Relaxed surfaces of Ge11Se20F4 (P-4)

Miller indices refer to the conventional cell with roughly a = 5.7 Å, c = 27.6 Å. A slab's termination, or an adsorbate's site, needn't be the most stable one. Unless it was free, the lattice is the bulk crystal's, which may come from another functional.

A (001) slab (4 F, 11 Ge and 20 Se atoms), relaxed in r2SCAN+rVV10:
35
Lattice="5.6664 0 0 0 5.6664 0 0 0 40.3888" pbc="T T F"
F 1.963 1.085 6.958
F 3.703 4.582 6.958
Ge 2.833 0 7.968
Se 4.3 1.467 9.041
Se 1.367 4.199 9.041
Ge 0 0 10.294
Se 1.443 1.401 11.542
Se 4.224 4.265 11.542
Ge 0 2.833 12.762
Se 4.252 1.398 14.006
Se 1.414 4.268 14.006
Ge 2.833 2.833 15.244
Se 1.396 1.415 16.481
Se 4.271 4.251 16.481
Ge 2.833 0 17.72
Se 4.25 1.438 18.957
Se 1.417 4.228 18.957
Ge 0 0 20.194
Se 1.438 1.417 21.432
Se 4.228 4.25 21.432
Ge 0 2.833 22.669
Se 4.251 1.396 23.908
Se 1.415 4.271 23.908
Ge 2.833 2.833 25.145
Se 1.398 1.414 26.383
Se 4.268 4.252 26.383
Ge 2.833 0 27.627
Se 4.265 1.443 28.847
Se 1.401 4.224 28.847
Ge 0 0 30.095
Se 1.467 1.367 31.348
Se 4.199 4.3 31.348
Ge 0 2.833 32.42
F 4.582 1.963 33.43
F 1.085 3.703 33.43

A (001) slab (8 F, 22 Ge and 40 Se atoms), relaxed in r2SCAN+rVV10 with the first 36 atoms held:
70
Lattice="5.6664 0 0 0 5.6664 0 0 0 68.0166" pbc="T T F"
Ge 0 0 20.194
Se 1.439 1.416 21.432
Se 4.227 4.25 21.432
Ge 0 2.833 22.669
Se 4.251 1.395 23.907
Se 1.416 4.272 23.907
Ge 2.833 2.833 25.144
Se 1.396 1.416 26.382
Se 4.27 4.251 26.382
Ge 2.833 0 27.622
Se 4.261 1.442 28.845
Se 1.405 4.224 28.845
Ge 0 0 30.088
Se 1.467 1.374 31.336
Se 4.199 4.293 31.336
Ge 0 2.833 32.425
F 4.595 1.94 33.439
F 1.072 3.726 33.439
F 1.94 1.072 34.578
F 3.726 4.595 34.578
Ge 2.833 0 35.591
Se 4.293 1.467 36.68
Se 1.374 4.199 36.68
Ge 0 0 37.929
Se 1.442 1.405 39.172
Se 4.224 4.261 39.172
Ge 0 2.833 40.394
Se 4.251 1.396 41.635
Se 1.416 4.27 41.635
Ge 2.833 2.833 42.873
Se 1.395 1.416 44.11
Se 4.272 4.251 44.11
Ge 2.833 0 45.348
Se 4.25 1.439 46.585
Se 1.416 4.227 46.585
Ge 0 0 47.822
F 1.963 1.085 6.958
F 3.703 4.582 6.958
Ge 2.833 0 7.968
Se 4.3 1.467 9.041
Se 1.367 4.199 9.041
Ge 0 0 10.294
Se 1.443 1.401 11.542
Se 4.224 4.265 11.542
Ge 0 2.833 12.762
Se 4.252 1.398 14.006
Se 1.414 4.268 14.006
Ge 2.833 2.833 15.244
Se 1.396 1.415 16.481
Se 4.271 4.251 16.481
Ge 2.833 0 17.72
Se 4.25 1.438 18.957
Se 1.417 4.228 18.957
Se 1.438 1.417 49.06
Se 4.228 4.25 49.06
Ge 0 2.833 50.297
Se 4.251 1.396 51.536
Se 1.415 4.271 51.536
Ge 2.833 2.833 52.773
Se 1.398 1.414 54.011
Se 4.268 4.252 54.011
Ge 2.833 0 55.255
Se 4.265 1.443 56.475
Se 1.401 4.224 56.475
Ge 0 0 57.723
Se 1.467 1.367 58.976
Se 4.199 4.3 58.976
Ge 0 2.833 60.048
F 4.582 1.963 61.058
F 1.085 3.703 61.058
